Relaxed structures: Be4ZnTe5

In Be4ZnTe5, every Te atom was replaced by S or Se. Each began in the structure of Be4ZnTe5, and the atoms and the lattice relaxed within its symmetry.

Be4ZnTe5 (I-4m2), relaxed in HSE06 (VASP):
{"group": "I-4m2", "cell": {"a": 4.044, "c": 28.833}, "sites": [["Be", "4e", 0, 0, 0.2018], ["Be", "4e", 0, 0, 0.3948], ["Te", "2c", 0, 0.5, 0.25], ["Te", "4f", 0, 0.5, 0.0575], ["Te", "4f", 0, 0.5, 0.6535], ["Zn", "2a", 0, 0, 0]]}

Be4ZnS5 (I-4m2), relaxed in PBEsol (VASP):
{"group": "I-4m2", "cell": {"a": 3.485, "c": 24.909}, "sites": [["Be", "4e", 0, 0, 0.2022], ["Be", "4e", 0, 0, 0.3937], ["S", "2c", 0, 0.5, 0.25], ["S", "4f", 0, 0.5, 0.0592], ["S", "4f", 0, 0.5, 0.6543], ["Zn", "2a", 0, 0, 0]]}

Be4ZnS5 (I-4m2), relaxed in r2SCAN (VASP):
{"group": "I-4m2", "cell": {"a": 3.508, "c": 25.078}, "sites": [["Be", "4e", 0, 0, 0.2021], ["Be", "4e", 0, 0, 0.3938], ["S", "2c", 0, 0.5, 0.25], ["S", "4f", 0, 0.5, 0.0589], ["S", "4f", 0, 0.5, 0.6542], ["Zn", "2a", 0, 0, 0]]}

Be4ZnSe5 (I-4m2), relaxed in PBEsol (VASP):
{"group": "I-4m2", "cell": {"a": 3.692, "c": 26.348}, "sites": [["Be", "4e", 0, 0, 0.202], ["Be", "4e", 0, 0, 0.3942], ["Se", "2c", 0, 0.5, 0.25], ["Se", "4f", 0, 0.5, 0.0584], ["Se", "4f", 0, 0.5, 0.6539], ["Zn", "2a", 0, 0, 0]]}
